Relaxed surfaces of NiFeB2 (Amm2)

Miller indices refer to the conventional cell with roughly a = 3.0 Å, b = 2.9 Å, c = 7.4 Å. A slab's termination, or an adsorbate's site, needn't be the most stable one. Unless it was free, the lattice is the bulk crystal's, which may come from another functional.

A (111) slab (48 B, 24 Fe and 24 Ni atoms), relaxed in r2SCAN with the first 32 atoms held:
96
Lattice="4.9474 0 0 0.6639 12.8647 0 0 0 24.8759" pbc="T T F"
B 1.683 2.592 11.078
B 4.309 5.821 11.074
B 2.015 9.024 11.078
B 4.641 12.254 11.074
Fe 0.759 0.652 11.218
Fe 3.401 3.888 11.233
Fe 1.091 7.084 11.218
Fe 3.733 10.321 11.233
Ni 0.942 4.519 11.647
Ni 1.273 10.952 11.647
Ni 3.249 1.316 11.655
Ni 3.581 7.749 11.655
B 4.969 2.591 11.797
B 2.661 5.811 11.8
B 5.3 9.024 11.797
B 2.992 12.244 11.8
B 4.854 1.318 13.08
B 2.533 4.547 13.076
B 5.186 7.75 13.08
B 2.865 10.979 13.076
Fe 1.625 2.614 13.235
Fe 4.263 5.809 13.22
Fe 1.957 9.046 13.235
Fe 4.594 12.242 13.22
Ni 4.113 3.245 13.649
Ni 4.445 9.677 13.649
Ni 1.473 0.042 13.657
Ni 1.805 6.474 13.657
B 3.192 1.317 13.8
B 0.884 4.537 13.802
B 3.524 7.749 13.8
B 1.216 10.969 13.802
B 2.606 1.909 7.138
B 0.295 5.108 7.138
B 2.938 8.341 7.138
B 0.626 11.541 7.138
Fe 1.957 6.403 7.234
Fe 2.289 12.836 7.234
Fe 4.273 3.174 7.263
Fe 4.605 9.606 7.263
Ni 4.121 0.6 7.649
Ni 1.819 3.828 7.639
B 3.566 5.106 7.645
Ni 4.453 7.033 7.649
Ni 2.151 10.261 7.639
B 3.898 11.538 7.645
B 0.944 1.891 7.67
B 1.276 8.323 7.67
B 0.794 0.678 9.04
B 3.445 3.882 9.049
B 1.126 7.11 9.04
B 3.777 10.315 9.049
Fe 2.535 1.925 9.233
Fe 5.167 5.147 9.243
Fe 2.867 8.358 9.233
Fe 5.499 11.58 9.243
Ni 2.72 5.788 9.648
Ni 3.052 12.22 9.648
Ni 5.033 2.587 9.664
Ni 5.365 9.02 9.664
B 4.106 0.649 9.792
B 1.794 3.866 9.793
B 4.438 7.081 9.792
B 2.126 10.298 9.793
B 3.085 0.044 15.071
B 0.768 3.277 15.076
B 3.417 6.476 15.071
B 1.1 9.709 15.076
Fe 4.801 1.346 15.239
Fe 2.491 4.553 15.223
Fe 5.133 7.778 15.239
Fe 2.823 10.985 15.223
Ni 2.354 1.971 15.62
Ni 4.992 5.209 15.621
Ni 2.686 8.403 15.62
Ni 5.324 11.641 15.621
B 1.444 0.031 15.861
B 4.086 3.251 15.857
B 1.776 6.463 15.861
B 4.418 9.683 15.857
Fe 3.09 0.108 17.208
Fe 0.777 3.311 17.216
Fe 3.422 6.54 17.208
Fe 1.109 9.743 17.216
B 3.991 2.01 17.267
B 1.691 5.221 17.275
B 4.323 8.442 17.267
B 2.023 11.653 17.275
Ni 0.635 0.7 17.586
Ni 3.274 3.934 17.583
Ni 0.967 7.133 17.586
Ni 3.606 10.366 17.583
B 2.29 1.994 17.721
B 4.92 5.21 17.716
B 2.622 8.426 17.721
B 5.252 11.642 17.716

A (001) slab (24 B, 12 Fe and 12 Ni atoms), relaxed in r2SCAN with the first 16 atoms held:
48
Lattice="2.9644 0 0 0 11.6782 0 0 0 23.6176" pbc="T T F"
Ni 0 1.451 10.751
Ni 0 4.385 10.757
Ni 0 7.291 10.751
Ni 0 10.224 10.757
B 1.482 2.913 11.288
B 1.482 5.837 11.29
B 1.482 8.752 11.288
B 1.482 11.676 11.29
B 0 2.916 12.312
B 0 5.838 12.331
B 0 8.755 12.312
B 0 11.677 12.331
Fe 1.482 1.467 12.867
Fe 1.482 4.362 12.86
Fe 1.482 7.306 12.867
Fe 1.482 10.201 12.86
Ni 0 0.009 7.144
Ni 0 2.905 7.146
Ni 0 5.848 7.144
Ni 0 8.744 7.146
B 1.482 1.457 7.578
B 1.482 4.376 7.594
B 1.482 7.297 7.578
B 1.482 10.215 7.594
B 0 1.457 8.621
B 0 4.379 8.607
B 0 7.296 8.621
B 0 10.218 8.607
Fe 1.482 2.922 9.188
Fe 1.482 5.833 9.186
Fe 1.482 8.761 9.188
Fe 1.482 11.672 9.186
Ni 0 2.923 14.426
Ni 0 5.827 14.415
Ni 0 8.762 14.426
Ni 0 11.666 14.415
B 1.482 1.451 14.994
B 1.482 4.372 14.995
B 1.482 7.29 14.994
B 1.482 10.211 14.995
B 0 1.449 16.046
B 0 7.288 16.046
B 0 4.376 16.062
B 0 10.215 16.062
Fe 1.482 2.905 16.487
Fe 1.482 5.832 16.494
Fe 1.482 8.744 16.487
Fe 1.482 11.671 16.494
